Relaxed structures: F-43m ZnS(110) on P-43m Cu3NbSe4(110)

2 cells of ZnS(110) on 1 of Cu3NbSe4(110), with [001] along [001]; the film is strained by +4.7% and +4.7% in the plane and −2.9% along its normal. The learned potential PET-MAD placed the film on the substrate, for up to three pairs of terminations. DFT then relaxed up to 6 Å on each side of the interface, with the rest of the substrate held and the rest of the film rigid, and the same atoms of each slab alone.

The interface (18 Cu, 6 Nb, 20 S, 24 Se and 20 Zn atoms), relaxed in r2SCAN+rVV10:
88
Lattice="5.6223 0 0 0 7.9511 0 0 0 56" pbc="T T F"
Se 4.296 0.237 6.789
Cu 3.053 2.118 7.283
Cu 0.006 0.035 8.807
Se 1.396 5.998 8.76
Nb 2.812 7.944 8.759
Se 1.383 2.058 8.898
Cu 2.852 1.959 10.818
Se 4.225 3.978 10.774
Cu 2.759 5.951 10.756
Se 4.208 7.911 10.773
Se 1.397 1.975 12.771
Cu 0 3.976 12.771
Nb 2.811 3.976 12.771
Se 1.397 5.976 12.771
Se 4.226 0 14.746
Cu 2.811 1.988 14.758
Se 4.226 3.976 14.771
Cu 2.811 5.963 14.758
Cu 0 0 16.746
Nb 2.811 0 16.746
Se 1.397 2 16.746
Se 1.397 5.951 16.746
Se 4.226 0 18.746
Cu 2.811 1.988 18.734
Se 4.226 3.976 18.721
Cu 2.811 5.963 18.734
Se 1.397 1.975 20.722
Cu 0 3.976 20.722
Nb 2.811 3.976 20.722
Se 1.397 5.976 20.722
Se 4.226 0 22.697
Cu 2.811 1.988 22.709
Se 4.226 3.976 22.722
Cu 2.811 5.963 22.709
Cu 0 0 24.697
Nb 2.811 0 24.697
Se 1.397 2 24.697
Se 1.397 5.951 24.697
Se 4.227 0.002 26.695
Cu 2.802 1.998 26.67
Se 4.242 3.966 26.655
Cu 2.841 5.943 26.677
Se 1.429 2.001 28.649
Cu 0.04 3.98 28.629
Nb 2.851 3.942 28.674
Se 1.421 5.962 28.66
Se 4.261 4.042 30.678
Cu 2.452 5.588 30.775
S 1.44 2.024 32.485
S 1.36 6.01 32.634
Zn 0.159 3.93 32.725
Zn 0.359 0.119 32.99
Zn 2.81 2.043 34.345
S 4.17 0.034 34.4
S 4.187 3.994 34.432
Zn 2.876 5.964 34.413
Zn 0.023 0.027 36.274
S 1.378 2.007 36.253
Zn 0.038 3.99 36.273
S 1.374 5.988 36.259
S 4.179 0.019 38.102
Zn 2.831 2.007 38.102
S 4.179 3.995 38.102
Zn 2.831 5.982 38.102
Zn 0.02 0.019 39.946
S 1.368 2.007 39.946
Zn 0.02 3.994 39.946
S 1.368 5.982 39.946
S 4.179 0.019 41.789
Zn 2.831 2.007 41.79
S 4.179 3.995 41.789
Zn 2.831 5.982 41.79
Zn 0.02 0.019 43.634
S 1.368 2.007 43.633
Zn 0.02 3.994 43.634
S 1.368 5.982 43.633
S 4.195 0.026 45.488
Zn 2.84 2.014 45.453
S 4.195 4.002 45.488
Zn 2.84 5.989 45.453
S 1.372 2.019 47.328
S 1.372 5.994 47.328
Zn 0.033 0.031 47.388
Zn 0.033 4.007 47.388
Zn 3.224 2.024 48.702
Zn 3.224 6 48.702
S 4.229 0.035 49.217
S 4.229 4.011 49.217

The strained slab of F-43m ZnS(110) alone (20 S and 20 Zn atoms), relaxed in r2SCAN+rVV10:
40
Lattice="5.6223 0 0 0 7.9511 0 0 0 30.24" pbc="T T F"
S 1.415 2.005 6.773
S 1.416 5.981 6.771
Zn 0.41 0.018 7.288
Zn 0.41 3.994 7.288
Zn 2.844 2.002 8.599
Zn 2.843 5.977 8.598
S 4.182 0.013 8.662
S 4.18 3.989 8.663
Zn 0.03 0.009 10.532
S 1.385 1.996 10.502
Zn 0.031 3.984 10.532
S 1.385 5.971 10.501
S 4.179 0.001 12.353
Zn 2.831 1.989 12.354
S 4.179 3.977 12.353
Zn 2.831 5.964 12.354
Zn 0.02 0.001 14.198
S 1.368 1.989 14.197
Zn 0.02 3.977 14.198
S 1.368 5.965 14.197
S 4.179 0.001 16.041
Zn 2.831 1.989 16.042
S 4.179 3.977 16.041
Zn 2.831 5.964 16.042
Zn 0.02 0.001 17.885
S 1.368 1.989 17.885
Zn 0.02 3.977 17.885
S 1.368 5.965 17.885
S 4.195 0.008 19.74
Zn 2.84 1.996 19.704
S 4.195 3.984 19.74
Zn 2.84 5.971 19.704
Zn 0.032 0.014 21.639
S 1.371 2.001 21.579
Zn 0.032 3.989 21.639
S 1.371 5.976 21.579
Zn 3.224 2.006 22.953
Zn 3.224 5.982 22.953
S 4.229 0.018 23.469
S 4.229 3.993 23.469
